Relaxed structures from a DFT study of Rh(acac)(CO)2 adsorbed on Rh(111) precovered with 3.8 NH per nm²

They can include metastable forms and reference structures, such as a clean host or a free molecule. Learned potentials proposed many of the starting structures, and made any amorphous part.

A slab (C7H13N6O4Rh101), relaxed in rev-vdW-DF2 with the first 50 atoms held:
131
Lattice="13.4753 0 0 -6.7377 11.67 0 0 0 25" pbc="T T F"
Rh 0 1.556 6
Rh 2.695 1.556 6
Rh 5.39 1.556 6
Rh 8.085 1.556 6
Rh 10.78 1.556 6
Rh -1.347 3.89 6
Rh 1.348 3.89 6
Rh 4.043 3.89 6
Rh 6.738 3.89 6
Rh 9.433 3.89 6
Rh -2.695 6.224 6
Rh 0 6.224 6
Rh 2.695 6.224 6
Rh 5.39 6.224 6
Rh 8.085 6.224 6
Rh -4.043 8.558 6
Rh -1.347 8.558 6
Rh 1.348 8.558 6
Rh 4.043 8.558 6
Rh 6.738 8.558 6
Rh -5.39 10.892 6
Rh -2.695 10.892 6
Rh 0 10.892 6
Rh 2.695 10.892 6
Rh 5.39 10.892 6
Rh 1.348 0.778 8.2
Rh 4.043 0.778 8.2
Rh 6.738 0.778 8.2
Rh 9.433 0.778 8.2
Rh 12.128 0.778 8.2
Rh 0 3.112 8.2
Rh 2.695 3.112 8.2
Rh 5.39 3.112 8.2
Rh 8.085 3.112 8.2
Rh 10.78 3.112 8.2
Rh -1.347 5.446 8.2
Rh 1.348 5.446 8.2
Rh 4.043 5.446 8.2
Rh 6.738 5.446 8.2
Rh 9.433 5.446 8.2
Rh -2.695 7.78 8.2
Rh 0 7.78 8.2
Rh 2.695 7.78 8.2
Rh 5.39 7.78 8.2
Rh 8.085 7.78 8.2
Rh -4.043 10.114 8.2
Rh -1.347 10.114 8.2
Rh 1.348 10.114 8.2
Rh 4.043 10.114 8.2
Rh 6.738 10.114 8.2
Rh 12.128 2.331 10.333
Rh -2.692 4.665 10.338
Rh 5.389 4.671 10.331
Rh 1.349 7 10.318
Rh 2.701 9.325 10.349
Rh -4.046 11.668 10.338
Rh 1.343 2.327 10.368
Rh 4.054 2.323 10.376
Rh 6.74 2.34 10.356
Rh 9.442 2.346 10.374
Rh -0.007 4.657 10.41
Rh 2.694 4.663 10.369
Rh 8.083 4.681 10.384
Rh -4.038 7 10.36
Rh -1.336 7.002 10.375
Rh 4.039 7.02 10.406
Rh 6.733 7.003 10.366
Rh -5.392 9.341 10.363
Rh -2.702 9.339 10.371
Rh -0.004 9.346 10.393
Rh 5.391 9.335 10.386
Rh -1.339 11.663 10.391
Rh 1.357 11.667 10.378
Rh 4.048 11.665 10.36
Rh 6.713 11.654 10.421
Rh 5.427 1.538 12.506
Rh 8.1 1.566 12.532
Rh 1.389 3.858 12.532
Rh -1.394 8.582 12.526
Rh 2.684 10.891 12.471
Rh 10.757 1.535 12.587
Rh 0.006 1.561 12.574
Rh 2.701 1.594 12.627
Rh 4.013 3.858 12.628
Rh 6.778 3.864 12.618
Rh 9.385 3.901 12.611
Rh -2.651 6.243 12.591
Rh -0.004 6.232 12.602
Rh 2.691 6.208 12.583
Rh 5.366 6.184 12.586
Rh 8.086 6.248 12.602
Rh -4.02 8.535 12.624
Rh 1.347 8.569 12.569
Rh 6.765 8.559 12.608
Rh -5.382 10.918 12.612
Rh -2.65 10.87 12.628
Rh 4.092 8.504 12.707
Rh 0.049 10.902 12.728
Rh -1.334 3.908 12.759
Rh 5.412 10.874 12.768
N 2.733 0.015 13.807
N 12.137 2.222 13.819
N 5.397 4.628 13.804
N 10.679 4.748 13.841
N 1.358 7.002 13.783
N 8.094 7.788 13.848
C 4.283 8.331 14.643
C 5.396 10.964 14.712
H 2.679 0.022 14.833
H 12.116 2.113 14.842
H 5.371 4.7 14.83
H 1.434 7.1 14.805
Rh 3.543 10.181 14.785
H 10.643 4.771 14.868
H 8.064 7.795 14.874
C 0.381 11.275 14.95
H -0.633 11.652 15.127
C 8.146 0.585 15.313
O 9.382 0.334 15.448
H 6.711 2.214 15.388
H -1.569 9.544 15.433
C 0.569 9.91 15.395
O 4.603 7.588 15.511
O 1.697 9.349 15.546
H 8.424 2.7 15.605
H -0.555 8.079 15.614
O 6.046 11.312 15.643
C 7.678 1.926 15.823
C -0.642 9.144 15.867
H 7.567 1.846 16.92
H -0.692 9.23 16.967

A slab (C7H13N6O4Rh101), relaxed in rev-vdW-DF2 with the first 50 atoms held:
131
Lattice="13.4753 0 0 -6.7377 11.67 0 0 0 25" pbc="T T F"
Rh 0 1.556 6
Rh 2.695 1.556 6
Rh 5.39 1.556 6
Rh 8.085 1.556 6
Rh 10.78 1.556 6
Rh -1.347 3.89 6
Rh 1.348 3.89 6
Rh 4.043 3.89 6
Rh 6.738 3.89 6
Rh 9.433 3.89 6
Rh -2.695 6.224 6
Rh 0 6.224 6
Rh 2.695 6.224 6
Rh 5.39 6.224 6
Rh 8.085 6.224 6
Rh -4.043 8.558 6
Rh -1.347 8.558 6
Rh 1.348 8.558 6
Rh 4.043 8.558 6
Rh 6.738 8.558 6
Rh -5.39 10.892 6
Rh -2.695 10.892 6
Rh 0 10.892 6
Rh 2.695 10.892 6
Rh 5.39 10.892 6
Rh 1.348 0.778 8.2
Rh 4.043 0.778 8.2
Rh 6.738 0.778 8.2
Rh 9.433 0.778 8.2
Rh 12.128 0.778 8.2
Rh 0 3.112 8.2
Rh 2.695 3.112 8.2
Rh 5.39 3.112 8.2
Rh 8.085 3.112 8.2
Rh 10.78 3.112 8.2
Rh -1.347 5.446 8.2
Rh 1.348 5.446 8.2
Rh 4.043 5.446 8.2
Rh 6.738 5.446 8.2
Rh 9.433 5.446 8.2
Rh -2.695 7.78 8.2
Rh 0 7.78 8.2
Rh 2.695 7.78 8.2
Rh 5.39 7.78 8.2
Rh 8.085 7.78 8.2
Rh -4.043 10.114 8.2
Rh -1.347 10.114 8.2
Rh 1.348 10.114 8.2
Rh 4.043 10.114 8.2
Rh 6.738 10.114 8.2
Rh 10.781 -0.001 10.343
Rh 4.042 2.334 10.333
Rh 1.35 7.001 10.326
Rh 2.698 9.321 10.339
Rh 8.08 9.336 10.332
Rh 5.402 0.002 10.393
Rh 8.084 0.001 10.371
Rh -1.34 2.335 10.368
Rh 1.353 2.326 10.361
Rh 6.73 2.345 10.366
Rh 9.437 2.339 10.361
Rh -2.687 4.67 10.35
Rh 0.004 4.67 10.378
Rh 2.684 4.662 10.389
Rh 5.377 4.67 10.365
Rh 8.091 4.668 10.355
Rh -1.351 6.998 10.379
Rh 4.038 7.028 10.416
Rh 6.735 7.011 10.368
Rh 9.425 6.998 10.394
Rh -2.7 9.336 10.357
Rh -0.002 9.344 10.399
Rh 5.393 9.347 10.39
Rh -4.035 11.664 10.376
Rh 6.712 11.651 10.43
Rh 10.738 1.527 12.503
Rh 8.088 1.587 12.524
Rh -1.388 8.574 12.529
Rh -2.647 10.872 12.512
Rh 2.68 10.888 12.45
Rh 2.717 1.51 12.621
Rh 0.022 1.557 12.613
Rh 5.432 1.554 12.602
Rh 1.332 3.873 12.6
Rh 4.015 3.881 12.618
Rh 6.784 3.883 12.613
Rh 9.456 3.858 12.609
Rh 2.751 6.176 12.601
Rh 5.391 6.202 12.61
Rh 8.07 6.213 12.6
Rh -2.69 6.257 12.614
Rh 0.006 6.276 12.598
Rh -4.007 8.54 12.631
Rh 1.362 8.576 12.566
Rh 6.755 8.591 12.594
Rh -5.371 10.946 12.609
Rh -1.342 3.897 12.731
Rh 4.097 8.521 12.726
Rh 0.054 10.907 12.719
Rh 5.369 10.969 12.776
N 4.065 2.308 13.817
N 6.735 5.437 13.841
N 1.403 7.003 13.767
N -5.362 9.37 13.795
N 0.055 3.072 13.877
N 10.705 4.722 13.854
C 4.342 8.406 14.657
C 5.358 11.133 14.708
H 4.036 2.315 14.844
H 1.467 7.109 14.79
H -5.411 9.385 14.823
Rh 3.539 10.242 14.77
H 0.098 3.034 14.903
H 10.655 4.743 14.88
H 6.703 5.472 14.867
C 0.373 11.28 14.951
H -0.647 11.64 15.127
C 8.123 0.606 15.306
H 6.7 2.245 15.349
O 9.363 0.375 15.43
H -1.551 9.528 15.447
C 0.584 9.917 15.387
O 4.7 7.704 15.543
O 1.722 9.371 15.536
H -0.519 8.071 15.581
O 5.986 11.505 15.641
H 8.407 2.71 15.651
C 7.643 1.941 15.823
C -0.614 9.13 15.858
H 7.483 1.842 16.912
H -0.65 9.191 16.96

A slab (C7H13N6O4Rh101), relaxed in rev-vdW-DF2 with the first 50 atoms held:
131
Lattice="13.4753 0 0 -6.7377 11.67 0 0 0 25" pbc="T T F"
Rh 0 1.556 6
Rh 2.695 1.556 6
Rh 5.39 1.556 6
Rh 8.085 1.556 6
Rh 10.78 1.556 6
Rh -1.347 3.89 6
Rh 1.348 3.89 6
Rh 4.043 3.89 6
Rh 6.738 3.89 6
Rh 9.433 3.89 6
Rh -2.695 6.224 6
Rh 0 6.224 6
Rh 2.695 6.224 6
Rh 5.39 6.224 6
Rh 8.085 6.224 6
Rh -4.043 8.558 6
Rh -1.347 8.558 6
Rh 1.348 8.558 6
Rh 4.043 8.558 6
Rh 6.738 8.558 6
Rh -5.39 10.892 6
Rh -2.695 10.892 6
Rh 0 10.892 6
Rh 2.695 10.892 6
Rh 5.39 10.892 6
Rh 1.348 0.778 8.2
Rh 4.043 0.778 8.2
Rh 6.738 0.778 8.2
Rh 9.433 0.778 8.2
Rh 12.128 0.778 8.2
Rh 0 3.112 8.2
Rh 2.695 3.112 8.2
Rh 5.39 3.112 8.2
Rh 8.085 3.112 8.2
Rh 10.78 3.112 8.2
Rh -1.347 5.446 8.2
Rh 1.348 5.446 8.2
Rh 4.043 5.446 8.2
Rh 6.738 5.446 8.2
Rh 9.433 5.446 8.2
Rh -2.695 7.78 8.2
Rh 0 7.78 8.2
Rh 2.695 7.78 8.2
Rh 5.39 7.78 8.2
Rh 8.085 7.78 8.2
Rh -4.043 10.114 8.2
Rh -1.347 10.114 8.2
Rh 1.348 10.114 8.2
Rh 4.043 10.114 8.2
Rh 6.738 10.114 8.2
Rh 4.039 2.335 10.333
Rh 8.085 4.673 10.347
Rh 1.352 7.002 10.33
Rh 2.694 9.321 10.345
Rh 4.043 11.667 10.345
Rh 5.4 0 10.393
Rh -1.342 2.335 10.354
Rh 1.351 2.326 10.363
Rh 6.727 2.343 10.362
Rh 9.43 2.334 10.355
Rh -2.691 4.675 10.367
Rh 0.005 4.672 10.366
Rh 2.685 4.663 10.389
Rh 5.375 4.67 10.366
Rh -4.043 7.004 10.388
Rh -1.341 7.004 10.362
Rh 4.04 7.029 10.417
Rh 6.738 7.012 10.369
Rh -5.39 9.336 10.35
Rh -2.693 9.337 10.36
Rh 0 9.341 10.416
Rh 5.395 9.344 10.392
Rh -4.036 11.661 10.375
Rh 1.342 11.663 10.37
Rh 6.713 11.653 10.424
Rh 2.683 10.896 12.45
Rh 8.083 1.58 12.52
Rh 10.733 1.562 12.515
Rh 9.496 3.87 12.516
Rh -2.653 10.913 12.513
Rh 2.708 1.512 12.625
Rh 0.015 1.567 12.614
Rh 5.435 1.561 12.599
Rh -1.368 3.915 12.634
Rh 1.327 3.873 12.603
Rh 4.01 3.88 12.619
Rh 6.788 3.874 12.613
Rh -2.687 6.188 12.607
Rh 0.01 6.233 12.608
Rh 2.75 6.178 12.604
Rh 5.393 6.199 12.612
Rh 8.078 6.172 12.605
Rh -1.374 8.577 12.61
Rh 1.352 8.567 12.568
Rh 6.756 8.587 12.588
Rh -5.377 10.947 12.604
Rh 4.092 8.521 12.728
Rh -4.048 8.553 12.728
Rh 0.045 10.897 12.721
Rh 5.364 10.977 12.763
N 4.062 2.306 13.817
N -0.027 3.116 13.841
N 6.735 5.421 13.842
N 1.393 6.994 13.772
N 8.026 9.419 13.843
N -2.649 7.718 13.862
C 4.344 8.413 14.656
C 5.388 11.132 14.696
H 4.033 2.315 14.844
H 1.448 7.083 14.797
Rh 3.562 10.263 14.761
H -0.023 3.098 14.868
H 6.709 5.457 14.868
H -2.631 7.677 14.888
H 7.927 9.468 14.866
C 0.423 11.347 14.956
H 6.148 0.054 15.136
C 8.189 0.669 15.278
H 6.786 2.326 15.327
O 9.427 0.419 15.402
C 0.628 10.001 15.443
O 4.7 7.716 15.546
H 8.506 2.772 15.599
O 1.756 9.428 15.553
H -1.502 9.665 15.643
O 6.035 11.479 15.625
C 7.734 2.015 15.787
H -0.478 8.194 15.822
C -0.553 9.271 16.029
H 7.591 1.927 16.88
H -0.524 9.41 17.123

A slab (C7H13N6O4Rh101), relaxed in rev-vdW-DF2 with the first 50 atoms held:
131
Lattice="13.4753 0 0 -6.7377 11.67 0 0 0 25" pbc="T T F"
Rh 0 1.556 6
Rh 2.695 1.556 6
Rh 5.39 1.556 6
Rh 8.085 1.556 6
Rh 10.78 1.556 6
Rh -1.347 3.89 6
Rh 1.348 3.89 6
Rh 4.043 3.89 6
Rh 6.738 3.89 6
Rh 9.433 3.89 6
Rh -2.695 6.224 6
Rh 0 6.224 6
Rh 2.695 6.224 6
Rh 5.39 6.224 6
Rh 8.085 6.224 6
Rh -4.043 8.558 6
Rh -1.347 8.558 6
Rh 1.348 8.558 6
Rh 4.043 8.558 6
Rh 6.738 8.558 6
Rh -5.39 10.892 6
Rh -2.695 10.892 6
Rh 0 10.892 6
Rh 2.695 10.892 6
Rh 5.39 10.892 6
Rh 1.348 0.778 8.2
Rh 4.043 0.778 8.2
Rh 6.738 0.778 8.2
Rh 9.433 0.778 8.2
Rh 12.128 0.778 8.2
Rh 0 3.112 8.2
Rh 2.695 3.112 8.2
Rh 5.39 3.112 8.2
Rh 8.085 3.112 8.2
Rh 10.78 3.112 8.2
Rh -1.347 5.446 8.2
Rh 1.348 5.446 8.2
Rh 4.043 5.446 8.2
Rh 6.738 5.446 8.2
Rh 9.433 5.446 8.2
Rh -2.695 7.78 8.2
Rh 0 7.78 8.2
Rh 2.695 7.78 8.2
Rh 5.39 7.78 8.2
Rh 8.085 7.78 8.2
Rh -4.043 10.114 8.2
Rh -1.347 10.114 8.2
Rh 1.348 10.114 8.2
Rh 4.043 10.114 8.2
Rh 6.738 10.114 8.2
Rh -1.338 2.333 10.329
Rh 1.351 7.001 10.328
Rh 2.693 0.003 10.358
Rh 1.342 2.325 10.379
Rh 4.042 2.325 10.365
Rh 6.737 2.337 10.354
Rh 9.441 2.337 10.351
Rh -2.689 4.673 10.373
Rh 0.01 4.664 10.389
Rh 2.691 4.67 10.358
Rh 5.378 4.668 10.369
Rh 8.084 4.673 10.36
Rh -1.342 7.005 10.382
Rh 4.044 7.03 10.414
Rh 6.737 7.005 10.367
Rh 9.431 7.002 10.352
Rh -5.385 9.333 10.372
Rh -2.696 9.338 10.376
Rh -0.001 9.345 10.381
Rh 2.704 9.324 10.351
Rh 5.397 9.339 10.367
Rh -1.338 11.665 10.393
Rh 1.357 11.661 10.373
Rh 4.051 11.668 10.358
Rh 6.717 11.657 10.428
Rh 5.464 1.56 12.514
Rh 8.102 1.578 12.515
Rh 9.434 3.859 12.5
Rh -1.336 8.6 12.513
Rh 6.744 8.607 12.52
Rh 2.689 10.898 12.467
Rh -0.047 1.551 12.588
Rh 10.741 1.558 12.59
Rh -1.346 3.94 12.629
Rh 1.367 3.872 12.594
Rh 4.03 3.851 12.618
Rh 6.738 3.855 12.618
Rh -2.655 6.199 12.626
Rh -0.03 6.197 12.631
Rh 2.731 6.217 12.587
Rh 5.383 6.184 12.595
Rh -4.045 8.536 12.596
Rh 1.35 8.564 12.562
Rh -5.394 10.868 12.61
Rh -2.639 10.873 12.625
Rh 2.696 1.537 12.733
Rh 8.082 6.219 12.736
Rh 4.097 8.498 12.727
Rh 0.049 10.903 12.729
Rh 5.391 10.881 12.791
N 12.089 2.355 13.796
N 1.362 6.994 13.766
N -4.022 11.554 13.847
N 2.681 3.162 13.88
N 6.673 5.388 13.864
N -3.947 7.024 13.857
C 4.284 8.336 14.656
C 5.377 11.025 14.725
H 12.077 2.281 14.822
H 1.447 7.111 14.787
Rh 3.537 10.193 14.782
H 2.667 3.235 14.905
H 6.591 5.398 14.889
H -3.906 7.067 14.883
H -4.079 11.5 14.872
C 0.38 11.28 14.956
H -0.635 11.655 15.132
C 8.144 0.589 15.32
H 6.733 2.242 15.354
H -1.567 9.542 15.424
C 0.569 9.913 15.39
O 9.378 0.338 15.454
O 4.598 7.61 15.54
O 1.698 9.35 15.537
H 8.449 2.695 15.634
H -0.549 8.078 15.605
O 6.005 11.412 15.654
C 7.679 1.935 15.821
C -0.641 9.142 15.859
H 7.529 1.852 16.913
H -0.692 9.227 16.959

A slab (C7H13N6O4Rh101), relaxed in rev-vdW-DF2 with the first 50 atoms held:
131
Lattice="13.4753 0 0 -6.7377 11.67 0 0 0 25" pbc="T T F"
Rh 0 1.556 6
Rh 2.695 1.556 6
Rh 5.39 1.556 6
Rh 8.085 1.556 6
Rh 10.78 1.556 6
Rh -1.347 3.89 6
Rh 1.348 3.89 6
Rh 4.043 3.89 6
Rh 6.738 3.89 6
Rh 9.433 3.89 6
Rh -2.695 6.224 6
Rh 0 6.224 6
Rh 2.695 6.224 6
Rh 5.39 6.224 6
Rh 8.085 6.224 6
Rh -4.043 8.558 6
Rh -1.347 8.558 6
Rh 1.348 8.558 6
Rh 4.043 8.558 6
Rh 6.738 8.558 6
Rh -5.39 10.892 6
Rh -2.695 10.892 6
Rh 0 10.892 6
Rh 2.695 10.892 6
Rh 5.39 10.892 6
Rh 1.348 0.778 8.2
Rh 4.043 0.778 8.2
Rh 6.738 0.778 8.2
Rh 9.433 0.778 8.2
Rh 12.128 0.778 8.2
Rh 0 3.112 8.2
Rh 2.695 3.112 8.2
Rh 5.39 3.112 8.2
Rh 8.085 3.112 8.2
Rh 10.78 3.112 8.2
Rh -1.347 5.446 8.2
Rh 1.348 5.446 8.2
Rh 4.043 5.446 8.2
Rh 6.738 5.446 8.2
Rh 9.433 5.446 8.2
Rh -2.695 7.78 8.2
Rh 0 7.78 8.2
Rh 2.695 7.78 8.2
Rh 5.39 7.78 8.2
Rh 8.085 7.78 8.2
Rh -4.043 10.114 8.2
Rh -1.347 10.114 8.2
Rh 1.348 10.114 8.2
Rh 4.043 10.114 8.2
Rh 6.738 10.114 8.2
Rh 2.693 0 10.328
Rh 9.434 2.335 10.338
Rh 5.389 4.67 10.329
Rh -0.002 9.337 10.335
Rh 5.393 9.338 10.338
Rh 5.386 -0.001 10.367
Rh 10.776 0.001 10.385
Rh 1.343 2.323 10.368
Rh 4.047 2.331 10.383
Rh 6.736 2.341 10.366
Rh 12.118 2.339 10.37
Rh 0.002 4.668 10.351
Rh 2.703 4.674 10.365
Rh 8.077 4.666 10.376
Rh 10.778 4.664 10.365
Rh -4.042 7.002 10.356
Rh -1.346 7.007 10.369
Rh 1.338 7.006 10.368
Rh 4.045 7.001 10.373
Rh 6.732 7.001 10.384
Rh -5.391 9.342 10.383
Rh -2.696 9.343 10.377
Rh 2.692 9.342 10.379
Rh 1.355 11.666 10.374
Rh 6.736 11.668 10.377
Rh 5.423 1.537 12.525
Rh -0.049 1.585 12.539
Rh 1.397 3.862 12.538
Rh 2.645 6.248 12.532
Rh 8.133 6.238 12.533
Rh -4.027 8.511 12.532
Rh 2.694 10.893 12.508
Rh 8.035 1.543 12.607
Rh 2.684 1.606 12.636
Rh 10.818 1.553 12.649
Rh -1.312 3.894 12.607
Rh 3.995 3.875 12.637
Rh 6.723 3.9 12.601
Rh 9.389 3.914 12.612
Rh -2.705 6.233 12.645
Rh 0.021 6.195 12.622
Rh 5.38 6.217 12.604
Rh 1.37 8.527 12.617
Rh 4.012 8.528 12.607
Rh 6.789 8.528 12.615
Rh -1.375 8.592 12.617
Rh -5.386 10.902 12.594
Rh -2.704 10.896 12.601
Rh -0.009 10.938 12.621
Rh 5.397 10.931 12.651
N 2.695 0.022 13.802
N 9.401 2.337 13.774
N 5.367 4.658 13.814
N -1.343 5.441 13.832
N 5.402 9.299 13.769
N 0.021 9.351 13.794
H 2.675 -0.001 14.828
H 9.362 2.265 14.804
H 5.378 4.66 14.841
H 5.326 9.312 14.799
H 0.029 9.363 14.821
H -1.343 5.407 14.858
H 6.892 1.063 15.407
H 3.012 7.795 15.401
Rh 11.496 0.435 16.066
C 11.986 2.215 16.103
C 6.547 11.666 16.145
O 9.518 0.95 16.23
O -1.201 3.325 16.223
O 4.228 10.131 16.226
O -5.819 11.392 16.305
C 8.524 0.153 16.421
C 7.179 0.819 16.449
C 2.958 8.164 16.444
C 3.045 9.662 16.418
C 1.88 10.431 16.552
H 0.956 9.892 16.763
H 6.403 0.172 16.876
H 2.018 7.809 16.883
H 7.236 1.763 17.009
H 3.813 7.744 16.991
